Relaxed point defects in CaGeOSe2 (P212121)

Each is one defect in a periodic cell, named by the atoms that it adds and removes. Nearby atoms may have rearranged, and its site needn't be the most stable one. Unless it was free, the lattice is the bulk crystal's, which may come from another functional.

As in place of one Se atom (AsCa16Ge16O16Se31, charge -1), loosely relaxed in r2SCAN+rVV10:
80
Lattice="8.926 -8.1244 0 -8.926 -8.1244 0 0 0 -12.3964" pbc="T T T"
Se 0.261 -12.975 -11.974
Se -4.222 -4.875 -12.037
Se 0.287 -4.868 -12.006
Se 4.751 -4.866 -12.028
O 0.086 -9.553 -11.877
O 4.517 -9.583 -11.864
O -4.372 -9.561 -11.845
O 0.071 -1.437 -11.836
Ge -3.244 -10.955 -11.523
Ge 5.632 -10.976 -11.5
Ge 1.214 -10.941 -11.534
Ge 1.196 -2.826 -11.491
Ca 0.348 -15.723 -10.637
Ca -4.113 -7.605 -10.615
Ca 0.355 -7.612 -10.641
Ca 4.791 -7.634 -10.645
Se -2.517 -10.204 -9.467
Se 1.931 -10.165 -9.482
Se 6.34 -10.212 -9.443
Se 1.894 -2.068 -9.437
Se -1.925 -14.287 -9.18
Se -6.371 -6.102 -9.156
Se 2.562 -6.137 -9.152
Se -1.898 -6.122 -9.146
Ca -0.299 -11.675 -7.956
Ca -4.816 -11.612 -7.948
Ca 4.07 -11.6 -7.869
Ca -0.381 -3.501 -7.908
Ge -1.195 -14.986 -7.114
Ge -1.183 -6.859 -7.092
Ge 3.296 -6.864 -7.095
Ge -5.682 -6.831 -7.081
O -0.054 -13.621 -6.79
O 4.372 -5.435 -6.75
O -4.525 -5.459 -6.743
O -0.066 -5.464 -6.734
Se -4.726 -8.871 -6.617
Se -0.257 -8.9 -6.622
Se 4.267 -8.869 -6.56
Se -0.288 -0.782 -6.579
Se -2.494 -11.369 -5.837
Se 1.903 -11.424 -5.798
Se 1.96 -3.262 -5.778
Se -2.512 -3.248 -5.754
O -6.774 -6.672 -5.668
O -2.296 -6.69 -5.667
O 2.165 -6.71 -5.68
O 6.592 -6.666 -5.717
Ge -3.424 -5.304 -5.308
Ge 1.054 -5.319 -5.31
Ge 5.498 -5.275 -5.332
Ge 0.922 -13.486 -5.217
Ca 1.944 -8.693 -4.483
Ca -2.574 -8.641 -4.454
Ca -7.086 -8.554 -4.383
Ca 6.565 -8.444 -4.26
Se -4.148 -6.081 -3.263
Se 0.321 -6.092 -3.27
Se 4.739 -6.021 -3.29
As 0.193 -14.342 -3.214
Se -0.3 -10.118 -2.959
Se 4.239 -10.102 -2.957
Se -4.787 -10.112 -2.934
Se -0.259 -2.114 -2.89
Ca 2.451 -12.781 -1.838
Ca -1.861 -12.742 -1.802
Ca -1.902 -4.605 -1.776
Ca 2.554 -4.579 -1.769
Ge -5.489 -9.385 -0.87
Ge -1.023 -9.385 -0.91
Ge 3.44 -9.409 -0.922
Ge -1.033 -1.302 -0.877
O -2.147 -10.775 -0.561
O 2.3 -10.793 -0.588
O -2.156 -2.685 -0.508
O 2.321 -2.653 -0.508
Se -1.959 -7.35 -0.396
Se 2.514 -7.364 -0.412
Se 6.931 -7.397 -0.407
Se -6.408 -7.352 -0.341

As in place of one Se atom (AsCa16Ge16O16Se31, charge +1), loosely relaxed in r2SCAN+rVV10:
80
Lattice="8.926 -8.1244 0 -8.926 -8.1244 0 0 0 -12.3964" pbc="T T T"
Se -4.022 -4.8 -12.059
O 4.636 -9.536 -11.953
Se 0.22 -4.766 -11.992
Se 0.278 -12.981 -11.949
Se 4.617 -4.806 -11.852
O 0.089 -1.273 -11.912
O -4.418 -9.558 -11.833
O 0.097 -9.585 -11.847
Ge 5.836 -10.866 -11.681
Ge 1.166 -2.716 -11.572
Ge 1.23 -10.96 -11.476
Ge -3.278 -10.923 -11.456
Ca -4.128 -7.636 -10.583
Ca 0.286 -7.64 -10.625
Ca 0.331 -15.671 -10.517
Ca 4.687 -7.718 -10.504
Se 6.508 -10.182 -9.575
Se 1.937 -2.025 -9.518
Se -2.477 -10.175 -9.447
Se 1.979 -10.17 -9.446
Se -2.009 -14.262 -9.105
Se -6.36 -6.059 -9.12
Se -1.944 -6.127 -9.124
Se 2.444 -6.131 -9.121
Ca -4.75 -11.767 -8.071
Ca 4.168 -11.7 -8.003
Ca -0.289 -3.598 -8.029
Ca -0.29 -11.753 -7.935
Ge -1.251 -15.063 -7.096
Ge -1.209 -6.902 -7.083
Ge 3.193 -6.908 -7.096
Ge -5.63 -6.84 -7.081
O 4.353 -5.555 -6.754
O -0.068 -13.73 -6.749
Se 4.1 -8.984 -6.682
Se -4.602 -8.875 -6.749
O -4.516 -5.457 -6.688
O -0.071 -5.524 -6.74
Se -0.295 -8.957 -6.605
Se -0.305 -0.848 -6.642
Se 2.004 -3.352 -5.908
Se -2.539 -11.458 -5.824
Se 1.896 -11.565 -5.69
O 6.573 -6.754 -5.663
Se -2.381 -3.317 -5.666
O -6.751 -6.819 -5.645
O 2.124 -6.773 -5.637
O -2.285 -6.731 -5.632
Ge 1.034 -5.351 -5.316
Ge 5.449 -5.363 -5.317
Ge -3.399 -5.339 -5.259
Ge 0.952 -13.638 -5.242
Ca -6.658 -8.884 -4.678
Ca 6.126 -8.695 -4.571
Ca 1.842 -8.765 -4.471
Ca -2.512 -8.708 -4.447
Se -4.161 -6.161 -3.252
Se 4.676 -6.15 -3.286
Se 0.32 -5.973 -3.227
Se -0.197 -0.482 -3.07
As 0.174 -14.188 -3.034
Se 4.107 -10.175 -2.962
Se -4.666 -10.223 -2.893
Se -0.307 -10.243 -2.916
Ca -2.144 -12.716 -1.721
Ca 2.641 -12.744 -1.716
Ca -1.936 -4.691 -1.743
Ca 2.597 -4.649 -1.664
Ge -5.474 -9.357 -0.898
Ge -1.019 -9.447 -0.872
Ge 3.426 -9.389 -0.902
Ge 7.859 -9.032 -0.848
O -2.007 -2.474 -0.808
O 2.23 -2.574 -0.648
O -2.179 -10.794 -0.492
O 2.354 -10.797 -0.496
Se -1.943 -7.399 -0.383
Se 2.485 -7.37 -0.338
Se -6.345 -7.302 -0.339
Se 6.799 -7.161 -0.141

As in place of one Se atom (AsCa16Ge16O16Se31, charge +3), loosely relaxed in r2SCAN+rVV10:
80
Lattice="8.926 -8.1244 0 -8.926 -8.1244 0 0 0 -12.3964" pbc="T T T"
Se 0.163 -4.78 -12.051
Se 4.527 -4.837 -12.059
Se -3.963 -4.697 -12.036
O -4.471 -9.481 -11.88
O 0.054 -9.993 -11.827
O 4.513 -9.44 -11.799
O 0.205 -1.236 -11.763
As 0.767 -14.259 -11.696
Ge 1.251 -11.355 -11.598
Ge -3.393 -10.956 -11.558
Ge 5.762 -10.75 -11.506
Ge 1.166 -2.803 -11.532
Ca 0.27 -7.969 -10.551
Ca -4.003 -7.564 -10.628
Ca 4.653 -7.456 -10.585
Ca 0.057 -0.126 -9.697
Se 1.868 -10.579 -9.49
Se -2.636 -10.183 -9.51
Se 6.473 -10.042 -9.423
Se 1.971 -2.275 -9.444
Se -1.943 -14.103 -9.158
Se -6.368 -6.392 -9.161
Se -1.852 -6.167 -9.17
Se 2.372 -6.242 -9.142
Ca -0.319 -3.696 -8.039
Ca -4.802 -11.625 -7.859
Ca -0.494 -11.553 -7.854
Ca 4.191 -11.628 -7.928
Ge -1.232 -14.867 -7.089
Ge -5.584 -6.907 -7.066
Ge -1.175 -6.925 -7.107
Ge 3.163 -6.899 -7.092
O -4.508 -5.468 -6.773
O -0.058 -5.537 -6.753
O 4.332 -5.517 -6.792
O -0.08 -13.507 -6.749
Se -0.254 -0.684 -6.741
Se 4.138 -8.913 -6.582
Se -4.644 -8.916 -6.48
Se -0.222 -8.936 -6.527
Se -2.415 -3.257 -5.845
Se 1.907 -3.264 -5.781
O -6.762 -6.697 -5.692
O -2.289 -6.694 -5.698
O 6.576 -6.691 -5.677
Se 2.108 -11.428 -5.596
O 2.142 -6.666 -5.612
Se -2.584 -11.458 -5.533
Ge -3.374 -5.283 -5.358
Ge 1.041 -13.437 -5.328
Ge 5.353 -5.393 -5.31
Ge 0.977 -5.305 -5.289
Ca 6.365 -8.662 -4.53
Ca -6.988 -8.647 -4.526
Ca -2.441 -8.46 -4.279
Ca 1.948 -8.549 -4.335
Se 0.193 -14.105 -3.304
Se 4.605 -6.186 -3.275
Se 0.158 -6.034 -3.263
Se -4.093 -5.938 -3.275
Se -0.217 -10.174 -2.909
Se -4.733 -10.003 -2.938
Se 4.253 -10.003 -2.861
Se -0.239 -1.796 -2.918
Ca 2.533 -12.323 -2.521
Ca -2.285 -12.33 -2.386
Ca 2.387 -4.6 -1.772
Ca -1.933 -4.249 -1.833
Ge -5.56 -9.327 -0.906
Ge -1.012 -9.552 -0.834
Ge 3.354 -9.444 -0.803
Ge -0.817 -0.987 -0.841
Se -6.237 -6.954 -0.66
O 2.352 -10.99 -0.594
O -2.228 -10.896 -0.567
O 2.206 -2.539 -0.61
O -2.107 -2.22 -0.539
Se -1.393 -14.936 -0.407
Se -1.826 -7.462 -0.37
Se 2.282 -7.465 -0.381

As in place of one Se atom (AsCa16Ge16O16Se31, atomic moments summing to 0.5 μB), loosely relaxed in r2SCAN+rVV10:
80
Lattice="8.926 -8.1244 0 -8.926 -8.1244 0 0 0 -12.3964" pbc="T T T"
As 0.232 -13.126 -11.975
Se -4.192 -4.859 -12.017
Se 0.278 -4.86 -12.005
Se 4.713 -4.849 -12.011
O 4.524 -9.561 -11.853
O -4.403 -9.523 -11.885
O 0.064 -1.423 -11.858
O 0.075 -9.588 -11.841
Ge 1.171 -11.017 -11.475
Ge -3.299 -10.928 -11.53
Ge 5.655 -10.944 -11.511
Ge 1.188 -2.813 -11.519
Ca -4.123 -7.593 -10.637
Ca 0.357 -7.646 -10.626
Ca 4.772 -7.616 -10.632
Ca 0.32 -15.799 -10.521
Se -2.557 -10.189 -9.475
Se 6.386 -10.185 -9.461
Se 1.94 -10.148 -9.454
Se 1.926 -2.076 -9.466
Se -1.899 -6.138 -9.152
Se -1.951 -14.215 -9.141
Se -6.385 -6.119 -9.136
Se 2.54 -6.119 -9.135
Ca -4.794 -11.661 -7.967
Ca -0.307 -11.626 -7.957
Ca 4.108 -11.638 -7.958
Ca -0.336 -3.55 -7.981
Ge -1.199 -14.966 -7.097
Ge -5.637 -6.862 -7.096
Ge -1.186 -6.874 -7.092
Ge 3.268 -6.862 -7.083
O -0.065 -13.586 -6.748
O -4.521 -5.466 -6.742
O -0.065 -5.483 -6.744
O 4.395 -5.474 -6.737
Se -4.713 -8.903 -6.607
Se -0.264 -8.91 -6.575
Se 4.199 -8.898 -6.581
Se -0.27 -0.763 -6.637
Se -2.488 -11.393 -5.796
Se 1.983 -11.396 -5.785
Se -2.476 -3.265 -5.812
Se 1.961 -3.266 -5.821
O -6.755 -6.7 -5.673
O -2.295 -6.698 -5.667
O 2.164 -6.692 -5.653
O 6.631 -6.688 -5.659
Ge 1.047 -13.438 -5.32
Ge -3.409 -5.302 -5.318
Ge 1.035 -5.305 -5.311
Ge 5.5 -5.304 -5.308
Ca -7.042 -8.651 -4.47
Ca -2.565 -8.639 -4.428
Ca 1.895 -8.634 -4.42
Ca 6.356 -8.64 -4.44
Se 0.323 -14.199 -3.277
Se -4.129 -6.065 -3.269
Se 0.313 -6.057 -3.26
Se 4.769 -6.064 -3.265
Se -4.797 -10.094 -2.946
Se -0.297 -10.132 -2.937
Se 4.144 -10.123 -2.927
Se -0.316 -1.99 -2.941
Ca 2.616 -12.665 -1.876
Ca -1.882 -12.713 -1.811
Ca -1.881 -4.591 -1.754
Ca 2.573 -4.584 -1.761
Ge -1.017 -9.404 -0.875
Ge 3.388 -9.415 -0.866
Ge -5.535 -9.344 -0.902
Ge -1.049 -1.243 -0.886
O 2.293 -2.629 -0.551
O -2.153 -10.792 -0.536
O 2.293 -10.824 -0.52
O -2.159 -2.644 -0.539
Se -1.949 -7.361 -0.398
Se 2.466 -7.367 -0.397
Se 6.907 -7.351 -0.398
Se -6.46 -7.301 -0.368

As in place of one Se atom (AsCa16Ge16O16Se31, charge +2, atomic moments summing to 0.6 μB), relaxed in r2SCAN+rVV10:
80
Lattice="8.926 -8.1244 0 -8.926 -8.1244 0 0 0 -12.3964" pbc="T T T"
Se 4.679 -4.862 -12.064
Se -4.1 -4.746 -12.071
As 0.72 -14.334 -11.998
Se 0.187 -4.859 -12.031
O 0.092 -9.715 -11.8
O -4.429 -9.539 -11.838
O 4.566 -9.445 -11.847
O 0.199 -1.367 -11.79
Ge 1.14 -11.232 -11.512
Ge -3.304 -10.968 -11.496
Ge 5.719 -10.829 -11.535
Ge 1.201 -2.883 -11.512
Ca 0.341 -7.763 -10.578
Ca -4.031 -7.569 -10.639
Ca 4.687 -7.509 -10.565
Ca 0.059 -0.085 -9.815
Se 1.924 -10.295 -9.454
Se 6.463 -10.1 -9.465
Se -2.601 -10.171 -9.444
Se 1.971 -2.266 -9.436
Se -1.954 -14.112 -9.169
Se -6.43 -6.358 -9.178
Se -1.88 -6.153 -9.156
Se 2.463 -6.133 -9.125
Ca -0.341 -3.645 -8.002
Ca 4.114 -11.582 -7.94
Ca -0.363 -11.515 -7.886
Ca -4.78 -11.606 -7.836
Ge -1.217 -14.869 -7.116
Ge -5.645 -6.884 -7.079
Ge -1.205 -6.895 -7.085
Ge 3.212 -6.857 -7.08
O -0.075 -13.499 -6.769
O -4.554 -5.448 -6.799
Se -0.216 -0.674 -6.774
O -0.077 -5.511 -6.743
O 4.365 -5.477 -6.743
Se 4.175 -8.877 -6.578
Se -4.688 -8.884 -6.462
Se -0.282 -8.907 -6.472
Se -2.466 -3.236 -5.858
Se 1.898 -3.24 -5.773
O -6.787 -6.672 -5.668
O -2.328 -6.657 -5.685
O 6.614 -6.695 -5.681
Se -2.515 -11.439 -5.552
Se 2.061 -11.399 -5.61
O 2.144 -6.655 -5.63
Ge -3.437 -5.257 -5.373
Ge 1.012 -13.411 -5.319
Ge 5.427 -5.371 -5.288
Ge 0.986 -5.293 -5.295
Ca 6.381 -8.657 -4.503
Ca -6.955 -8.598 -4.423
Ca 1.936 -8.55 -4.36
Ca -2.486 -8.463 -4.287
Se 0.131 -14.071 -3.306
Se 4.663 -6.198 -3.273
Se 0.194 -6.059 -3.269
Se -4.176 -5.927 -3.302
Se -4.661 -10.162 -2.925
Se -0.224 -10.12 -2.88
Se 4.208 -10.014 -2.877
Se -0.223 -1.904 -2.944
Ca -2.282 -12.299 -2.297
Ca 2.468 -12.317 -2.337
Ca 2.455 -4.676 -1.763
Ca -1.934 -4.417 -1.805
Ge -5.489 -9.461 -0.895
Se -6.372 -7.238 -0.947
Ge -0.837 -1.145 -0.862
Ge -0.997 -9.445 -0.81
Ge 3.352 -9.422 -0.805
O 2.274 -2.672 -0.572
O -2.103 -2.405 -0.557
O -2.133 -10.85 -0.493
O 2.303 -10.888 -0.523
Se -1.946 -7.393 -0.433
Se 2.381 -7.393 -0.369
Se 7.395 -7.043 -0.42
